Relaxed structures: P63/mmc Ta2GaC(0001) on F-43m CdTe(110)

11 cells of Ta2GaC(0001) on 3 of CdTe(110), with [5-4-10] along [1-1-2]; the film is strained by +2.7% and −3.7% in the plane and +0.4% along its normal. The learned potential PET-MAD placed the film on the substrate, for up to three pairs of terminations. DFT then relaxed up to 6 Å on each side of the interface, with the rest of the substrate held and the rest of the film rigid, and the same atoms of each slab alone.

The interface (22 C, 30 Cd, 22 Ga, 44 Ta and 30 Te atoms), relaxed in r2SCAN+rVV10:
148
Lattice="4.6152 6.5269 0 -9.2304 6.5269 0 0 0 48" pbc="T T F"
Te -4.618 5.041 6.525
Te -0.002 5.041 6.525
Te -4.618 11.568 6.525
Cd -2.311 3.733 7.331
Cd 2.304 3.733 7.331
Cd -2.311 10.26 7.331
Cd -4.616 6.459 8.945
Cd -0.001 6.459 8.945
Cd -4.616 12.986 8.945
Te -6.926 8.105 9.073
Te -2.31 8.105 9.073
Te 2.305 8.106 9.073
Cd -2.308 3.264 11.336
Cd 2.308 3.264 11.336
Te -4.615 4.895 11.336
Te 0 4.895 11.336
Cd -2.308 9.79 11.336
Te -4.615 11.422 11.336
Cd 0 0 13.643
Te -2.308 1.632 13.643
Cd -4.615 6.527 13.643
Cd 0 6.527 13.643
Te -6.923 8.159 13.643
Te -2.308 8.159 13.643
Cd -2.308 3.264 15.951
Cd 2.308 3.264 15.951
Te -4.615 4.895 15.951
Te 0 4.895 15.951
Cd -2.308 9.79 15.951
Te -4.615 11.422 15.951
Cd 0 0 18.259
Te -2.308 1.632 18.259
Cd -4.615 6.527 18.259
Cd 0 6.527 18.259
Te -6.923 8.159 18.259
Te -2.308 8.159 18.259
Cd -2.308 3.264 20.566
Cd 2.308 3.263 20.566
Te -4.615 4.895 20.566
Te 0 4.895 20.566
Cd -2.308 9.79 20.566
Te -4.615 11.422 20.566
Cd 0 0 22.874
Te -2.308 1.632 22.874
Cd -4.615 6.527 22.874
Cd 0 6.527 22.874
Te -6.923 8.159 22.874
Te -2.308 8.159 22.874
Te 0.022 4.859 25.119
Cd -6.833 9.889 25.054
Te -4.509 11.443 25.1
Cd -2.319 3.25 25.183
Cd -2.267 9.704 25.25
Te -4.628 4.891 25.263
Cd -0.749 5.332 27.732
Cd -5.891 5.688 27.678
Te -2.756 7.986 27.734
Cd -4.329 12.431 27.707
Te -2.218 1.961 27.806
Te -6.248 9.272 27.846
Ta -4.775 7.796 29.915
Ta -1.454 3.633 30.037
Ta -7.339 5.974 30.044
Ta -1.866 6.572 30.037
Ta 3.585 7.165 30.045
Ta 0.654 8.374 30.034
Ta -2.265 9.593 30.015
Ta 1.458 2.45 30.085
Ta -4.395 4.79 30.09
Ta 1.049 5.398 30.09
Ta -5.251 10.764 30.065
C -3.678 6.407 31.233
C -6.6 7.595 31.209
C -1.171 8.19 31.226
C -4.086 9.359 31.207
C -0.347 2.236 31.266
C -3.245 3.415 31.258
C 2.201 4.011 31.268
C -6.182 4.636 31.275
C -0.736 5.219 31.278
C 1.776 7.001 31.253
C -4.517 12.335 31.289
Ta -2.135 2.054 32.508
Ta 0.388 3.834 32.511
Ta -2.536 5.022 32.505
Ta 2.91 5.612 32.513
Ta -5.465 6.236 32.479
Ta -0.033 6.817 32.504
Ta -8.417 7.394 32.51
Ta -2.976 7.993 32.482
Ta -5.885 9.162 32.491
Ta -0.454 9.768 32.5
Ta -3.371 10.95 32.494
Ga -0.961 0.706 34.667
Ga 1.556 2.487 34.667
Ga -1.381 3.673 34.667
Ga -4.318 4.86 34.667
Ga 1.137 5.453 34.667
Ga -7.255 6.047 34.667
Ga -1.8 6.64 34.667
Ga -4.737 7.827 34.667
Ga 0.717 8.42 34.667
Ga -2.22 9.607 34.667
Ga -5.157 10.794 34.667
Ta -2.131 2.054 36.819
Ta 0.387 3.834 36.819
Ta -2.55 5.021 36.819
Ta 2.904 5.614 36.819
Ta -5.487 6.207 36.819
Ta -0.033 6.801 36.819
Ta -8.424 7.394 36.819
Ta -2.97 7.987 36.819
Ta -5.907 9.174 36.819
Ta -0.453 9.767 36.819
Ta -3.39 10.954 36.819
C -0.32 2.24 38.081
C -3.256 3.427 38.081
C 2.198 4.02 38.081
C -6.193 4.614 38.081
C -0.739 5.207 38.081
C -3.676 6.394 38.081
C 1.778 6.987 38.081
C -6.613 7.581 38.081
C -1.159 8.174 38.081
C -4.096 9.361 38.081
C -4.515 12.327 38.081
Ta 1.484 2.429 39.328
Ta -1.453 3.615 39.328
Ta -4.39 4.802 39.328
Ta 1.065 5.395 39.328
Ta -7.327 5.989 39.328
Ta -1.872 6.582 39.328
Ta 3.582 7.175 39.328
Ta -4.809 7.769 39.328
Ta 0.645 8.362 39.328
Ta -2.292 9.549 39.328
Ta -5.229 10.736 39.328
Ga -2.157 2.031 41.467
Ga 0.361 3.812 41.467
Ga -2.576 4.998 41.467
Ga 2.878 5.592 41.467
Ga -5.513 6.185 41.467
Ga -0.059 6.778 41.467
Ga -8.45 7.372 41.467
Ga -2.996 7.965 41.467
Ga -5.933 9.152 41.467
Ga -0.478 9.745 41.467
Ga -3.415 10.932 41.467

The strained slab of P63/mmc Ta2GaC(0001) alone (22 C, 22 Ga and 44 Ta atoms), relaxed in r2SCAN+rVV10:
88
Lattice="4.6152 6.5269 0 -9.2304 6.5269 0 0 0 25.6" pbc="T T F"
Ta 1.487 2.4 7.141
Ta -1.45 3.587 7.141
Ta -4.387 4.773 7.141
Ta 1.067 5.367 7.141
Ta -7.324 5.96 7.141
Ta -1.87 6.553 7.141
Ta 3.585 7.147 7.141
Ta -4.807 7.74 7.141
Ta 0.648 8.333 7.141
Ta -2.289 9.52 7.141
Ta -5.226 10.707 7.141
C -0.314 2.207 8.316
C -3.251 3.394 8.316
C 2.203 3.987 8.316
C -6.188 4.58 8.316
C -0.734 5.174 8.316
C -3.671 6.361 8.316
C 1.784 6.954 8.316
C -6.607 7.547 8.316
C -1.153 8.141 8.316
C -4.09 9.327 8.316
C -4.51 12.294 8.316
Ta -2.117 2.013 9.569
Ta 0.401 3.793 9.569
Ta -2.536 4.98 9.569
Ta 2.918 5.573 9.569
Ta -5.473 6.167 9.569
Ta -0.019 6.76 9.569
Ta -8.41 7.353 9.569
Ta -2.956 7.947 9.569
Ta -5.893 9.133 9.569
Ta -0.438 9.727 9.569
Ta -3.375 10.914 9.569
Ga 1.553 2.448 11.734
Ga -1.384 3.635 11.734
Ga -4.321 4.821 11.734
Ga 1.133 5.415 11.734
Ga -7.258 6.008 11.734
Ga -1.804 6.602 11.734
Ga 3.65 7.195 11.734
Ga -4.741 7.788 11.734
Ga 0.713 8.382 11.734
Ga -2.224 9.568 11.734
Ga -5.161 10.755 11.734
Ta -2.135 2.015 13.886
Ta 0.383 3.795 13.886
Ta -2.554 4.982 13.886
Ta 2.9 5.575 13.886
Ta -5.491 6.169 13.886
Ta -0.037 6.762 13.886
Ta -8.428 7.355 13.886
Ta -2.974 7.949 13.886
Ta -5.911 9.135 13.886
Ta -0.456 9.729 13.886
Ta -3.393 10.915 13.886
C -0.323 2.202 15.148
C -3.26 3.389 15.148
C 2.194 3.982 15.148
C -6.197 4.575 15.148
C -0.743 5.169 15.148
C -3.68 6.355 15.148
C 1.774 6.949 15.148
C -6.617 7.542 15.148
C -1.163 8.135 15.148
C -4.099 9.322 15.148
C -4.519 12.289 15.148
Ta 1.481 2.39 16.395
Ta -1.456 3.577 16.395
Ta -4.393 4.764 16.395
Ta 1.061 5.357 16.395
Ta -7.33 5.95 16.395
Ta -1.876 6.544 16.395
Ta 3.578 7.137 16.395
Ta -4.813 7.73 16.395
Ta 0.641 8.324 16.395
Ta -2.296 9.51 16.395
Ta -5.232 10.697 16.395
Ga -2.16 1.993 18.534
Ga 0.357 3.773 18.534
Ga -2.58 4.96 18.534
Ga 2.874 5.553 18.534
Ga -5.517 6.147 18.534
Ga -0.063 6.74 18.534
Ga -8.454 7.333 18.534
Ga -3 7.927 18.534
Ga -5.937 9.113 18.534
Ga -0.482 9.707 18.534
Ga -3.419 10.893 18.534

The interface (22 C, 30 Cd, 22 Ga, 44 Ta and 30 Te atoms), relaxed in r2SCAN+rVV10:
148
Lattice="4.6152 6.5269 0 -9.2304 6.5269 0 0 0 48" pbc="T T F"
Te -4.618 5.041 6.577
Te -0.002 5.041 6.577
Te -4.618 11.568 6.577
Cd -2.311 3.733 7.383
Cd 2.304 3.733 7.383
Cd -2.311 10.26 7.383
Cd -4.616 6.459 8.997
Cd -0.001 6.459 8.997
Cd -4.616 12.986 8.997
Te -6.926 8.105 9.125
Te -2.31 8.105 9.125
Te 2.305 8.106 9.125
Cd -2.308 3.264 11.388
Cd 2.308 3.264 11.388
Te -4.615 4.895 11.388
Te 0 4.895 11.388
Cd -2.308 9.79 11.388
Te -4.615 11.422 11.388
Cd 0 0 13.695
Te -2.308 1.632 13.695
Cd -4.615 6.527 13.695
Cd 0 6.527 13.695
Te -6.923 8.159 13.695
Te -2.308 8.159 13.695
Cd -2.308 3.264 16.003
Cd 2.308 3.264 16.003
Te -4.615 4.895 16.003
Te 0 4.895 16.003
Cd -2.308 9.79 16.003
Te -4.615 11.422 16.003
Cd 0 0 18.31
Te -2.308 1.632 18.31
Cd -4.615 6.527 18.31
Cd 0 6.527 18.31
Te -6.923 8.159 18.31
Te -2.308 8.159 18.31
Cd -2.308 3.264 20.618
Cd 2.308 3.263 20.618
Te -4.615 4.895 20.618
Te 0 4.895 20.618
Cd -2.308 9.79 20.618
Te -4.615 11.422 20.618
Cd 0 0 22.926
Te -2.308 1.632 22.926
Cd -4.615 6.527 22.926
Cd 0 6.527 22.926
Te -6.923 8.159 22.926
Te -2.308 8.159 22.926
Cd -2.484 3.281 25.212
Te -4.799 4.852 25.204
Te -0.142 4.921 25.226
Cd -2.526 9.804 25.208
Te -4.796 11.413 25.172
Cd 2.111 3.253 25.26
Te -2.01 1.589 27.426
Te -2.612 8.008 27.374
Cd 0.032 6.362 27.603
Cd -4.499 12.455 27.746
Cd -4.045 5.476 27.843
Te -6.704 8.378 27.753
Ga -1.903 2.58 29.888
Ga -4.925 3.904 29.898
Ga 0.621 4.546 29.897
Ga -2.29 5.389 29.913
Ga -2.867 8.561 29.935
Ga -3.17 11.587 29.869
Ga 0.937 1.49 29.962
Ga 3.019 5.914 29.983
Ga -5.409 6.676 30.003
Ga -0.004 7.364 29.981
Ga -5.804 9.686 29.967
Ta -0.827 1.224 32.067
Ta 1.685 3.039 32.14
Ta -1.229 4.202 32.106
Ta -7.139 6.568 32.118
Ta -1.701 7.151 32.096
Ta -4.617 8.354 32.087
Ta 0.848 8.972 32.058
Ta -2.098 10.153 32.079
Ta -4.188 5.391 32.188
Ta 1.265 5.999 32.164
Ta -5.022 11.309 32.161
C -0.116 2.822 33.347
C -3.04 4.006 33.345
C 1.993 7.599 33.335
C -6.407 8.174 33.349
C -0.954 8.768 33.313
C -3.882 9.935 33.349
C 2.405 4.616 33.372
C -5.994 5.199 33.36
C -0.541 5.796 33.359
C -8.934 6.391 33.358
C -3.478 6.999 33.362
Ta 1.015 1.45 34.595
Ta -1.917 2.636 34.582
Ta -4.856 3.817 34.598
Ta 0.596 4.418 34.611
Ta -2.329 5.6 34.596
Ta 3.117 6.211 34.603
Ta -5.279 6.799 34.605
Ta 0.182 7.4 34.581
Ta -2.747 8.574 34.58
Ta -5.689 9.759 34.606
Ta -3.17 11.533 34.596
Ga -0.765 1.294 36.758
Ga 1.752 3.074 36.758
Ga -1.185 4.261 36.758
Ga -4.121 5.447 36.758
Ga 1.333 6.041 36.758
Ga -7.058 6.634 36.758
Ga -1.604 7.227 36.758
Ga -4.541 8.414 36.758
Ga 0.913 9.008 36.758
Ga -2.024 10.194 36.758
Ga -4.961 11.381 36.758
Ta 1.012 1.452 38.892
Ta -1.925 2.638 38.892
Ta -4.862 3.825 38.892
Ta 0.592 4.418 38.892
Ta -2.345 5.605 38.892
Ta 3.11 6.198 38.892
Ta -5.282 6.792 38.892
Ta 0.173 7.385 38.892
Ta -2.764 8.572 38.892
Ta -5.701 9.759 38.892
Ta -3.184 11.539 38.892
C -0.122 2.828 40.146
C -3.059 4.014 40.146
C 2.396 4.608 40.146
C -5.996 5.201 40.146
C -0.541 5.795 40.146
C -8.933 6.388 40.146
C -3.478 6.981 40.146
C 1.976 7.575 40.146
C -6.415 8.168 40.146
C -0.961 8.761 40.146
C -3.898 9.948 40.146
Ta -0.82 1.244 41.424
Ta 1.697 3.024 41.424
Ta -1.24 4.21 41.424
Ta -4.177 5.397 41.424
Ta 1.277 5.991 41.424
Ta -7.114 6.584 41.424
Ta -1.66 7.177 41.424
Ta -4.596 8.364 41.424
Ta 0.858 8.957 41.424
Ta -2.079 10.144 41.424
Ta -5.016 11.331 41.424

The strained slab of P63/mmc Ta2GaC(0001) alone (22 C, 22 Ga and 44 Ta atoms), relaxed in r2SCAN+rVV10:
88
Lattice="4.6152 6.5269 0 -9.2304 6.5269 0 0 0 25.6" pbc="T T F"
Ga 0.881 1.486 7.013
Ga -2.056 2.672 7.013
Ga -4.993 3.859 7.013
Ga 0.462 4.452 7.013
Ga -2.475 5.639 7.013
Ga 2.979 6.232 7.013
Ga -5.412 6.826 7.013
Ga 0.042 7.419 7.013
Ga -2.895 8.606 7.013
Ga -5.832 9.793 7.013
Ga -3.315 11.573 7.013
Ta -0.908 1.327 9.235
Ta 1.609 3.107 9.235
Ta -1.328 4.294 9.235
Ta -4.265 5.481 9.235
Ta 1.19 6.074 9.235
Ta -7.202 6.667 9.235
Ta -1.747 7.261 9.235
Ta -4.684 8.447 9.235
Ta 0.77 9.041 9.235
Ta -2.167 10.227 9.235
Ta -5.104 11.414 9.235
C -0.179 2.922 10.467
C -3.115 4.109 10.467
C 2.339 4.702 10.467
C -6.052 5.296 10.467
C -0.598 5.889 10.467
C -8.989 6.482 10.467
C -3.535 7.076 10.467
C 1.919 7.669 10.467
C -6.472 8.262 10.467
C -1.018 8.856 10.467
C -3.955 10.043 10.467
Ta 0.961 1.546 11.713
Ta -1.976 2.733 11.713
Ta -4.913 3.919 11.713
Ta 0.542 4.513 11.713
Ta -2.395 5.7 11.713
Ta 3.059 6.293 11.713
Ta -5.332 6.886 11.713
Ta 0.122 7.48 11.713
Ta -2.815 8.666 11.713
Ta -5.752 9.853 11.713
Ta -3.234 11.633 11.713
Ga -0.829 1.381 13.868
Ga 1.689 3.161 13.868
Ga -1.248 4.347 13.868
Ga -4.185 5.534 13.868
Ga 1.269 6.128 13.868
Ga -7.122 6.721 13.868
Ga -1.668 7.314 13.868
Ga -4.605 8.501 13.868
Ga 0.849 9.094 13.868
Ga -2.088 10.281 13.868
Ga -5.025 11.468 13.868
Ta 0.948 1.538 16.002
Ta -1.989 2.725 16.002
Ta -4.926 3.912 16.002
Ta 0.528 4.505 16.002
Ta -2.409 5.692 16.002
Ta 3.046 6.285 16.002
Ta -5.346 6.879 16.002
Ta 0.109 7.472 16.002
Ta -2.828 8.659 16.002
Ta -5.765 9.845 16.002
Ta -3.248 11.625 16.002
C -0.186 2.915 17.257
C -3.123 4.101 17.257
C 2.332 4.695 17.257
C -6.059 5.288 17.257
C -0.605 5.881 17.257
C -8.996 6.475 17.257
C -3.542 7.068 17.257
C 1.912 7.662 17.257
C -6.479 8.255 17.257
C -1.025 8.848 17.257
C -3.962 10.035 17.257
Ta -0.884 1.331 18.534
Ta 1.633 3.111 18.534
Ta -1.304 4.297 18.534
Ta -4.241 5.484 18.534
Ta 1.214 6.077 18.534
Ta -7.178 6.671 18.534
Ta -1.723 7.264 18.534
Ta -4.66 8.451 18.534
Ta 0.794 9.044 18.534
Ta -2.143 10.231 18.534
Ta -5.08 11.418 18.534
